Relaxed point defects in Cd4BeS5 (I-4)

Each is one defect in a periodic cell, named by the atoms that it adds and removes. Nearby atoms may have rearranged, and its site needn't be the most stable one. Unless it was free, the lattice is the bulk crystal's, which may come from another functional.

Cd in place of one S atom (Be5Cd21S24, charge -2), loosely relaxed in r2SCAN:
50
Lattice="0 8.922 -5.6909 8.922 0 -5.6909 -4.461 -4.461 -8.5363" pbc="T T T"
Cd 3.531 1.942 -17.088
S 5.248 2.984 -15.536
S -0.043 4.37 -15.455
S 3.646 5.969 -15.328
Cd 3.497 -0.446 -14.689
Be 4.458 -4.38 -14.222
Be 4.438 4.397 -14.195
Cd 1.044 2.479 -14.068
S 6.088 5.181 -13.002
S 3.046 3.468 -12.879
S -0.795 1.607 -12.512
S 0.354 -1.754 -12.359
Cd 2.677 -0.63 -12.149
Cd 4.604 1.442 -11.771
Cd 7.116 3.451 -11.405
Cd -1.881 3.699 -11.444
Cd 1.937 5.226 -11.448
Cd 5.4 7.05 -11.421
Cd 1.788 -3.62 -11.262
Cd 5.18 -1.439 -11.333
Be -0.218 -0.041 -11.215
S 1.472 0.682 -10.169
S 7.289 8.237 -10.189
S -1.773 -0.701 -10.018
S 0.033 4.458 -9.957
S 3.674 6.097 -9.813
S 5.253 2.956 -9.713
Cd 6.318 0.96 -8.593
Cd 0.965 2.572 -8.556
Be 4.458 4.554 -8.583
Cd -1.001 -2.565 -8.498
Cd 2.498 -0.97 -8.536
Cd -0.885 6.326 -8.507
Cd 2.61 8.007 -8.496
Cd -2.956 0.901 -8.367
S 2.88 3.78 -7.354
S 5.982 5.337 -7.413
S -3.01 -3.489 -7.241
S 4.446 -0.026 -7.188
S 8.186 1.518 -7.014
S 0.743 -1.695 -6.857
S -0.652 1.526 -6.942
S 0.771 7.351 -6.84
Cd 3.552 1.88 -5.82
Be 0.033 -0.039 -5.691
Cd 1.903 5.4 -5.657
S -1.533 -0.784 -4.45
S 1.65 0.695 -4.523
S 0.015 4.468 -4.26
Cd 0.979 2.523 -2.905

Cd in place of one S atom (Be5Cd21S24, charge -4), loosely relaxed in r2SCAN:
50
Lattice="0 8.922 -5.6909 8.922 0 -5.6909 -4.461 -4.461 -8.5363" pbc="T T T"
Cd 3.524 1.841 -16.906
S 0.017 4.527 -15.575
S 5.191 2.919 -15.33
Cd 3.637 -0.515 -14.846
Be 4.406 4.554 -14.258
Cd 0.926 2.617 -14.097
Cd 5.934 0.593 -13.668
S -2.831 4.918 -13.072
S 2.785 3.951 -13.018
S 6.023 5.222 -12.96
S 0.698 -1.64 -12.593
S -0.761 1.525 -12.529
Cd 3.055 -0.347 -12.195
Cd 5.471 -1.629 -11.968
Cd 4.25 2.066 -11.904
Cd 1.926 -3.502 -11.358
Cd 7.013 3.447 -11.378
Be -0.056 -0.134 -11.313
Cd -1.941 3.412 -11.273
Cd 1.768 5.465 -11.327
Cd 5.377 7.068 -11.344
S -1.649 -0.717 -10.169
S 1.493 0.672 -10.116
S 7.34 8.097 -10.124
S -0.03 4.404 -9.923
S 3.82 -2.831 -9.805
S 3.635 6.106 -9.754
S 5.226 2.985 -9.593
Cd 2.554 -1.021 -8.589
Cd 6.285 0.902 -8.595
Cd -0.997 6.307 -8.564
Cd -1.084 -2.49 -8.49
Cd 0.927 2.506 -8.519
Be 4.402 4.565 -8.486
Cd 2.609 8.04 -8.425
S 2.828 3.725 -7.32
S 5.87 5.348 -7.294
S 4.416 -0.035 -7.134
S 8.179 1.322 -6.978
S 0.705 -1.55 -6.89
S 0.747 7.161 -6.919
S -0.678 1.57 -6.849
Cd 3.567 1.883 -5.721
Be 0.022 8.753 -5.72
Be 0.014 0.017 -5.625
Cd 1.877 5.313 -5.598
S -1.559 -0.779 -4.469
S 1.645 0.715 -4.456
S -0.051 4.435 -4.241
Cd 0.949 2.534 -2.806

Cd in place of one S atom (Be5Cd21S24, charge +3, atomic moments summing to 0.5 μB), relaxed in r2SCAN:
50
Lattice="0 8.922 -5.6909 8.922 0 -5.6909 -4.461 -4.461 -8.5363" pbc="T T T"
Cd 3.574 1.837 -17.143
S -0.054 4.435 -15.641
S 5.177 2.874 -15.46
Cd 2.3 -1.109 -14.591
Cd 0.892 2.599 -14.215
Be 4.501 4.434 -14.198
S 2.852 3.75 -13.06
S -2.856 5.2 -13.056
S 6.051 5.223 -13.054
S 0.803 -1.611 -12.579
S -0.741 1.58 -12.593
Cd 3.14 -0.747 -11.637
Cd 1.808 -3.759 -11.383
Be -0.038 0.012 -11.413
Cd -1.867 3.523 -11.419
Cd 7.047 3.582 -11.413
Cd 1.847 5.428 -11.372
Cd 5.396 7.012 -11.375
Cd 5.661 -2.145 -11.223
Cd 3.381 2.314 -11.134
S -1.569 -0.784 -10.211
S 7.35 8.14 -10.203
S 1.597 0.761 -10.131
S -0.002 4.426 -9.969
S 3.641 -2.823 -9.789
S 3.706 6.036 -9.773
S 5.286 2.899 -9.703
Cd -2.256 1.146 -8.819
Cd -0.909 -2.591 -8.561
Cd 2.574 7.962 -8.561
Cd 6.36 0.893 -8.545
Be 4.483 4.51 -8.547
Cd -0.877 6.314 -8.514
Cd 0.938 2.728 -8.382
Cd 2.598 -0.919 -8.348
S 6.056 5.299 -7.358
S 2.945 3.747 -7.281
S 4.524 0.009 -7.086
S 0.701 -1.603 -6.898
S -0.768 1.587 -6.897
S 8.227 1.594 -6.924
S 0.754 7.35 -6.914
Be 0.019 -0.009 -5.705
Cd 3.458 1.829 -5.733
Cd 1.872 5.434 -5.697
Be -0.01 8.905 -5.702
S -1.559 -0.743 -4.47
S 1.587 0.729 -4.485
S 0.019 4.444 -4.317
Cd 0.93 2.594 -2.911

Cd in place of one S atom (Be5Cd21S24, charge -1, atomic moments summing to 0.6 μB), relaxed in r2SCAN:
50
Lattice="0 8.922 -5.6909 8.922 0 -5.6909 -4.461 -4.461 -8.5363" pbc="T T T"
Cd 3.545 1.943 -17.102
S 5.25 2.995 -15.545
S -0.062 4.366 -15.498
S 3.604 5.974 -15.308
Cd 3.59 -0.407 -14.601
Be 4.457 -4.375 -14.219
Be 4.438 4.404 -14.203
Cd 1.002 2.474 -14.132
S 6.069 5.18 -13.005
S 2.984 3.51 -12.927
S -0.789 1.598 -12.54
S 0.465 -1.689 -12.415
Cd 2.755 -0.678 -11.95
Cd 4.454 1.554 -11.914
Cd 7.122 3.493 -11.389
Cd -1.849 3.665 -11.444
Cd 1.946 5.246 -11.404
Cd 5.404 7.044 -11.412
Cd 1.772 -3.641 -11.279
Cd 5.212 -1.649 -11.31
Be -0.197 -0.028 -11.236
S 7.297 8.236 -10.189
S -1.751 -0.718 -10.052
S 1.46 0.707 -10.133
S 0.026 4.48 -9.947
S 5.227 2.882 -9.78
S 3.718 6.068 -9.777
Be 4.488 4.488 -8.578
Cd -0.969 -2.567 -8.517
Cd 2.489 -0.944 -8.487
Cd 6.323 0.986 -8.537
Cd 0.939 2.606 -8.53
Cd -0.931 6.346 -8.526
Cd 2.588 7.987 -8.525
Cd -2.871 0.932 -8.411
S 6.065 5.234 -7.372
S -2.967 -3.538 -7.268
S 2.892 3.755 -7.345
S 4.45 -0.025 -7.161
S -0.718 1.53 -6.946
S 8.181 1.602 -6.948
S 0.737 7.37 -6.875
S 0.726 -1.694 -6.836
Cd 3.55 1.872 -5.79
Be -0.007 -0.04 -5.696
Cd 1.898 5.423 -5.694
S -1.613 -0.747 -4.465
S 1.618 0.7 -4.527
S 0.032 4.478 -4.27
Cd 0.965 2.53 -2.914

Cd in place of one S atom (Be5Cd21S24, charge -3, atomic moments summing to 0.5 μB), loosely relaxed in r2SCAN:
50
Lattice="0 8.922 -5.6909 8.922 0 -5.6909 -4.461 -4.461 -8.5363" pbc="T T T"
Cd 3.512 1.882 -16.967
S 0.051 4.429 -15.599
S 5.201 2.966 -15.427
S 3.751 6.043 -15.407
Cd 3.606 -0.634 -14.739
Be 4.408 4.501 -14.214
Cd 0.984 2.551 -14.075
Cd 5.832 0.78 -13.881
S -2.866 5.127 -13.078
S 2.85 3.824 -12.952
S 6.054 5.202 -12.962
S 0.631 -1.609 -12.552
S -0.781 1.567 -12.518
Cd 2.979 -0.327 -12.091
Cd 4.378 1.99 -11.818
Cd 5.269 -1.666 -11.726
Cd 1.912 -3.483 -11.375
Cd -1.915 3.541 -11.354
Cd 7.089 3.455 -11.379
Cd 5.403 7.056 -11.361
Be -0.119 -0.097 -11.271
Cd 1.836 5.409 -11.325
S 7.346 8.15 -10.153
S -1.687 -0.728 -10.094
S 1.46 0.679 -10.1
S -0.014 4.43 -9.923
S 3.689 6.094 -9.741
S 5.291 3 -9.588
Cd -0.961 -2.578 -8.57
Cd 2.53 -1.003 -8.551
Cd 6.242 0.86 -8.635
Cd -0.978 6.33 -8.556
Cd 0.915 2.541 -8.507
Be 4.455 4.556 -8.47
Cd 2.608 8.032 -8.475
S 2.848 3.736 -7.322
S 5.973 5.287 -7.269
S 4.412 -0.04 -7.125
S 8.154 1.331 -7.051
S 0.705 -1.619 -6.88
S -0.733 1.523 -6.913
S 0.762 7.221 -6.911
Be -0.016 -0.015 -5.679
Cd 3.555 1.882 -5.73
Be 0.017 8.832 -5.739
Cd 1.89 5.347 -5.622
S -1.621 -0.819 -4.538
S 1.613 0.703 -4.497
S -0.012 4.455 -4.229
Cd 0.961 2.525 -2.834

Be in place of one S atom (Be6Cd20S24, charge +2), loosely relaxed in r2SCAN:
50
Lattice="0 8.922 -5.6909 8.922 0 -5.6909 -4.461 -4.461 -8.5363" pbc="T T T"
Cd 3.558 2.151 -17.073
S -0.022 4.4 -15.701
S 5.212 2.858 -15.368
S 3.745 6.009 -15.393
Cd 2.618 -1.129 -14.162
Be 4.496 4.452 -14.166
Cd 0.788 2.834 -13.991
S -2.891 5.178 -13.057
S 2.88 3.719 -12.924
S 4.517 -0.106 -12.843
S 6.043 5.051 -12.845
S 0.716 -1.61 -12.607
S -0.823 1.526 -12.608
Cd 3.244 1.629 -11.669
Cd 5.409 7.139 -11.545
Be -0.013 -0.046 -11.376
Cd -1.933 3.528 -11.382
Cd 1.879 -3.486 -11.328
Cd 5.444 -1.952 -11.336
Cd 6.716 3.099 -11.264
Cd 1.816 5.416 -11.298
S -1.573 -0.8 -10.177
S 7.27 8.268 -10.221
S 1.55 0.71 -10.132
S -0.067 4.456 -9.963
S 3.74 6.111 -9.793
Cd 6.325 1.271 -9.009
Be 7.027 3.798 -8.888
Cd -2.557 0.881 -8.577
Cd 0.858 2.604 -8.559
Cd 2.489 8.003 -8.559
Cd -0.915 -2.625 -8.533
Cd 2.675 -0.93 -8.498
Cd -1.052 6.275 -8.481
Be 4.206 4.848 -8.29
S 6.122 4.987 -7.509
S 4.646 0.138 -7.358
S 2.829 3.718 -7.319
S 8.14 1.549 -7.054
S 0.79 -1.624 -6.945
S -0.745 1.528 -6.927
S 0.684 7.295 -6.91
Cd 3.602 1.784 -5.77
Be -0.004 -0.076 -5.734
Be 8.895 0.008 -5.738
Cd 1.771 5.392 -5.692
S 1.618 0.732 -4.567
S -1.562 -0.792 -4.468
S -0.19 4.449 -4.11
Cd 1.039 2.496 -2.862

Be in place of one S atom (Be6Cd20S24, charge +4), relaxed in r2SCAN:
50
Lattice="0 8.922 -5.6909 8.922 0 -5.6909 -4.461 -4.461 -8.5363" pbc="T T T"
Cd 3.654 1.878 -17.159
S 0.054 4.205 -15.829
S 3.746 5.931 -15.472
S 5.203 2.766 -15.43
Be 4.482 4.363 -14.279
Cd 2.665 -1.114 -14.189
Cd 0.897 2.688 -13.894
S -2.824 5.057 -13.062
S 6.032 5.144 -13.049
S 4.576 -0.149 -12.888
S 2.965 3.709 -12.898
S 0.762 -1.624 -12.666
S -0.805 1.484 -12.559
Cd 3.266 1.551 -11.741
Cd 5.445 7.033 -11.521
Cd 1.938 -3.475 -11.438
Cd 5.414 -2.041 -11.416
Be -0.001 -0.101 -11.4
Cd 1.76 5.356 -11.412
Cd -1.881 3.458 -11.338
S -1.563 -0.923 -10.248
S 1.603 0.605 -10.202
S 7.294 8.14 -10.189
S 0.04 4.345 -9.957
S 3.772 6.089 -9.664
Cd -2.542 0.806 -8.683
Cd 2.642 -1.062 -8.608
Cd 0.979 2.447 -8.621
Cd -0.927 6.217 -8.622
Cd -0.99 -2.605 -8.503
Cd 2.275 8.077 -8.529
Cd 6.57 0.421 -8.382
Be 4.203 4.72 -8.19
Be 4.978 6.944 -8.226
S 2.832 3.608 -7.307
S 5.962 5.359 -7.331
S 4.462 -0.018 -7.213
S 0.793 -1.668 -6.997
S -0.719 1.421 -7.041
S 8.244 1.52 -6.943
S 0.66 7.199 -6.883
Cd -1.5 3.553 -6.115
Be 0.04 -0.094 -5.781
Cd 3.592 1.779 -5.702
Be 0.013 8.841 -5.701
Cd 1.82 5.3 -5.627
S -1.545 -0.881 -4.602
S 1.588 0.71 -4.597
S -0.11 4.358 -4.252
Cd 0.949 2.504 -2.933

Be in place of one S atom (Be6Cd20S24, charge -2), relaxed in r2SCAN:
50
Lattice="0 8.922 -5.6909 8.922 0 -5.6909 -4.461 -4.461 -8.5363" pbc="T T T"
Cd 3.533 1.844 -16.933
S 0.068 4.423 -15.616
S 5.227 2.807 -15.316
Be 4.473 4.55 -14.333
Cd 0.986 2.511 -14.169
Cd 2.544 -0.983 -13.825
S 2.782 4.036 -13.14
S -2.763 4.954 -13.13
S 6.055 5.236 -13.025
Be 4.29 0.058 -12.806
S -0.757 1.526 -12.583
S 0.491 -1.735 -12.486
Cd 5.425 -1.797 -12.041
Cd 3.693 2.027 -11.861
Cd 1.943 -3.523 -11.366
Cd 5.406 7.081 -11.392
Be -0.052 -0.045 -11.301
Cd -1.922 3.407 -11.298
Cd 7.034 3.573 -11.343
Cd 1.841 5.527 -11.346
S 1.641 0.745 -10.272
S 7.369 8.109 -10.136
S -1.643 -0.633 -10.011
S -0.002 4.454 -10
S 3.911 -2.783 -9.947
S 5.145 2.908 -9.786
S 3.735 6.082 -9.738
Cd 2.643 -0.951 -8.684
Cd 1.017 2.549 -8.662
Cd -0.893 -2.577 -8.554
Cd 6.322 0.947 -8.633
Cd -0.989 6.357 -8.643
Be 4.495 4.473 -8.523
Cd 2.628 8.004 -8.467
Cd -2.598 0.82 -7.909
S 2.871 3.729 -7.342
S 6.051 5.117 -7.254
S 4.453 0 -7.154
S 0.714 7.236 -6.966
S 0.786 -1.478 -6.944
S 8.099 1.516 -6.897
S -0.52 1.741 -6.808
Be 0.002 8.841 -5.756
Cd 3.43 1.832 -5.744
Cd 1.849 5.35 -5.669
Be 0.025 0.055 -5.633
S -1.623 -0.752 -4.574
S 1.578 0.749 -4.363
S 0.001 4.464 -4.194
Cd 0.926 2.617 -2.688

Be in place of one S atom (Be6Cd20S24, charge -4), relaxed in r2SCAN:
50
Lattice="0 8.922 -5.6909 8.922 0 -5.6909 -4.461 -4.461 -8.5363" pbc="T T T"
Cd 3.518 1.927 -16.981
S 0.158 4.569 -15.731
S 5.189 2.835 -15.32
S 3.81 5.986 -15.321
Cd 2.906 -0.618 -14.33
Cd 0.95 2.682 -14.166
Be 4.402 4.423 -14.127
S -2.757 4.954 -13.107
S 2.826 3.778 -12.877
S 6.053 5.179 -12.916
S 0.738 -1.51 -12.726
S -0.748 1.593 -12.585
Be 4.185 -0.196 -12.524
Cd 5.382 -1.868 -11.691
Cd 2.126 -3.235 -11.51
Cd 3.72 1.706 -11.466
Be 0.005 -0.048 -11.398
Cd 1.767 5.447 -11.359
Cd 5.384 7.081 -11.363
Cd -1.948 3.429 -11.267
Cd 6.983 3.43 -11.313
S -1.603 -0.745 -10.234
S 7.363 8.174 -10.177
S 1.475 0.751 -10.101
S -0.035 4.408 -9.919
S 3.637 6.109 -9.774
S 5.169 2.957 -9.621
Cd -0.971 -2.552 -8.581
Cd 2.587 -0.969 -8.641
Cd 6.28 0.878 -8.619
Be 4.387 4.546 -8.522
Cd -0.964 6.28 -8.513
Cd 2.655 8.083 -8.469
Cd 0.807 2.497 -8.449
Cd -3.058 0.457 -8.266
S 5.91 5.367 -7.37
S 2.792 3.734 -7.335
S 4.411 -0.001 -7.115
S 8.141 1.452 -6.975
S 0.716 -1.551 -6.924
S 0.779 7.242 -6.937
S -0.841 1.528 -6.842
Be 0.037 8.85 -5.752
Cd 3.521 1.909 -5.681
Be -0.04 -0.004 -5.641
Cd 1.864 5.346 -5.619
S 1.587 0.733 -4.473
S -1.549 -0.84 -4.439
S -0.055 4.475 -4.218
Cd 0.905 2.564 -2.801

Be in place of one S atom (Be6Cd20S24, charge +3, atomic moments summing to 0.4 μB), relaxed in r2SCAN:
50
Lattice="0 8.922 -5.6909 8.922 0 -5.6909 -4.461 -4.461 -8.5363" pbc="T T T"
Cd 3.484 2.226 -17.096
S -0.01 4.351 -15.686
S 5.2 2.845 -15.419
S 3.711 5.996 -15.402
Be 4.458 4.424 -14.202
Cd 0.875 2.679 -14.074
Cd 2.508 -0.953 -13.995
Be -4.298 4.106 -13.989
S -2.855 5.15 -13.04
S 2.891 3.675 -12.943
S 6.003 5.09 -12.918
S 4.519 -0.115 -12.805
S 0.645 -1.643 -12.559
S -0.81 1.519 -12.606
Cd 3.415 1.701 -11.528
Cd 5.374 7.105 -11.53
Be -0.024 -0.03 -11.36
Cd 6.784 3.233 -11.367
Cd 1.803 5.375 -11.364
Cd 1.853 -3.488 -11.308
Cd 5.402 -1.996 -11.334
Cd -1.86 3.5 -11.347
S 7.25 8.342 -10.292
S -1.592 -0.79 -10.167
S 1.571 0.721 -10.156
S -0.03 4.448 -9.939
S 3.713 6.095 -9.826
Cd 6.181 1.008 -8.998
Cd -0.897 -2.659 -8.579
Cd -2.592 0.882 -8.57
Cd 0.876 2.575 -8.557
Cd 2.529 8.016 -8.575
Cd 2.594 -0.959 -8.53
Cd -1.046 6.249 -8.504
Be 7.431 3.798 -8.352
Be 4.209 4.881 -8.306
S 6.088 5.142 -7.452
S 7.891 2.097 -7.388
S 4.544 0.083 -7.319
S 2.854 3.716 -7.337
S 0.75 -1.644 -6.96
S -0.757 1.524 -6.928
S 0.698 7.279 -6.932
Be -0.012 -0.081 -5.763
Cd 3.587 1.8 -5.78
Cd 1.821 5.378 -5.693
S 1.614 0.702 -4.59
S -1.555 -0.848 -4.515
S -0.314 4.494 -4.199
Cd 1.149 2.574 -3.04

Be in place of one S atom (Be6Cd20S24, charge -3, atomic moments summing to 0.5 μB), relaxed in r2SCAN:
50
Lattice="0 8.922 -5.6909 8.922 0 -5.6909 -4.461 -4.461 -8.5363" pbc="T T T"
Cd 3.543 1.894 -17.002
S 0.06 4.503 -15.654
S 5.22 2.819 -15.37
S 3.763 6.003 -15.415
Cd 2.855 -0.469 -14.254
Be 4.463 -4.453 -14.218
Cd 0.989 2.617 -14.173
Be 4.415 4.41 -14.203
S -2.895 5.152 -12.961
S 6.038 5.184 -12.967
S 2.877 3.712 -12.914
Be 4.464 0.032 -12.762
S 0.846 -1.536 -12.729
S -0.743 1.587 -12.584
Cd 1.944 -3.406 -11.425
Cd 5.385 -1.542 -11.43
Be 0.031 -0.068 -11.446
Cd 3.524 1.509 -11.363
Cd 6.911 3.394 -11.36
Cd 1.796 5.381 -11.414
Cd 5.375 7.05 -11.371
Cd -1.95 3.496 -11.326
S -1.542 -0.906 -10.358
S 7.323 8.161 -10.163
S 1.424 0.712 -10.046
S -0.026 4.423 -9.936
S 3.616 6.083 -9.791
S 5.096 2.895 -9.678
Cd 2.564 -1.011 -8.58
Be 4.372 4.509 -8.561
Cd -1.028 -2.6 -8.514
Cd -2.776 0.386 -8.512
Cd 6.302 0.962 -8.526
Cd -0.91 6.275 -8.465
Cd 2.612 8.038 -8.49
Cd 0.819 2.559 -8.438
S 5.91 5.336 -7.427
S 2.806 3.729 -7.31
S 4.412 -0.024 -7.124
S 0.694 -1.586 -6.905
S -0.81 1.526 -6.858
S 8.118 1.566 -6.875
S 0.782 7.311 -6.864
Cd 3.581 1.902 -5.684
Be 0.004 0.009 -5.641
Cd 1.85 5.359 -5.611
S 1.634 0.746 -4.49
S -1.462 -0.76 -4.325
S -0.094 4.439 -4.269
Cd 0.828 2.532 -2.836

One Be vacancy (Be9Cd40S50, charge -2), relaxed in r2SCAN:
99
Lattice="8.922 8.922 -5.6909 13.383 -4.461 -2.8454 0 -8.922 -11.3818" pbc="T T T"
S 20.687 -5.219 -18.69
Cd 15.974 -5.4 -17.07
Cd 19.711 -3.605 -17.115
Cd 14.278 -1.865 -17.081
S 16.242 -0.743 -15.862
S 16.259 -9.691 -15.847
S 17.816 -4.451 -15.62
S 8.934 -4.44 -15.635
S 14.132 -6.063 -15.433
S 12.627 -2.883 -15.444
Cd 11.537 -9.877 -14.278
Cd 7.938 -2.529 -14.26
Cd 20.438 -0.959 -14.264
Cd 11.51 -0.866 -14.272
Cd 15.245 -8.033 -14.222
Cd 9.85 -6.309 -14.233
Be 4.448 -4.468 -14.21
Be 13.379 -4.46 -14.235
Cd 16.897 -2.573 -14.22
Cd 15.252 0.934 -14.221
S 11.8 -5.203 -13.002
S 6.048 -3.736 -12.996
S 14.966 -3.719 -13
S 13.38 -8.921 -12.775
S 13.406 -0.012 -12.777
S 9.687 -10.5 -12.589
S 8.186 -7.329 -12.595
S 9.677 -1.589 -12.607
S 18.593 -1.582 -12.606
S 8.17 1.579 -12.619
S 17.108 1.588 -12.604
Be 8.922 -8.927 -11.385
Cd 12.459 -7.052 -11.377
Cd 7.066 -5.394 -11.376
Cd 15.975 -5.4 -11.377
Cd 10.802 -3.5 -11.396
Cd 5.39 -1.879 -11.399
Cd 14.324 -1.877 -11.358
Be 8.925 0.002 -11.406
Be 17.862 0.009 -11.379
Cd 12.46 1.876 -11.394
Cd 3.5 -7.064 -11.307
Cd 21.458 1.872 -11.346
S 10.504 -8.169 -10.162
S 16.277 -0.753 -10.164
S 7.33 -0.74 -10.18
S 10.515 0.746 -10.177
S 19.435 0.77 -10.174
S 1.625 -8.151 -10.142
S 8.946 -4.46 -9.956
S 8.913 4.442 -9.991
S 3.719 -2.873 -9.751
S 14.152 2.876 -9.776
S 5.247 -6.028 -9.731
S 14.135 -6.043 -9.74
S 12.638 -2.87 -9.741
Cd 0.993 -6.378 -8.556
Cd 8.004 -2.578 -8.554
Cd 15.271 0.94 -8.552
Cd 9.869 2.601 -8.55
Cd 9.89 -6.325 -8.516
Be 13.39 -4.454 -8.514
Be 4.478 -4.45 -8.524
Cd 16.908 -2.588 -8.508
Cd 11.51 -0.922 -8.529
Cd 6.341 0.94 -8.545
Cd 18.816 2.612 -8.48
Be 13.406 4.458 -8.549
S 2.893 -5.175 -7.297
S 11.804 -5.204 -7.305
S 6.073 -3.695 -7.324
S 14.981 -3.702 -7.31
S 11.827 3.687 -7.34
S 14.991 5.21 -7.324
S 4.469 0.009 -7.114
S 13.395 0.019 -7.147
S 9.652 -1.567 -6.923
S 8.171 1.62 -6.917
S 17.076 1.574 -6.896
S 9.692 7.302 -6.92
Cd 10.781 5.423 -5.76
Cd 7.083 -5.375 -5.696
Cd 1.885 -3.516 -5.663
Cd 10.858 -3.467 -5.655
Cd 5.418 -1.86 -5.687
Cd 14.247 -1.863 -5.651
Be 8.923 0.029 -5.706
Cd 12.456 1.861 -5.692
Cd 7.064 3.585 -5.686
S 7.351 -0.731 -4.472
S 10.499 0.782 -4.483
S 8.937 -4.458 -4.281
S 3.753 -2.864 -4.067
S 12.625 -2.825 -4.072
S 5.22 2.884 -4.061
Cd 8.037 -2.591 -2.843
Cd 2.543 -0.968 -2.804
Cd 6.329 0.933 -2.835
S 4.463 0.018 -1.428
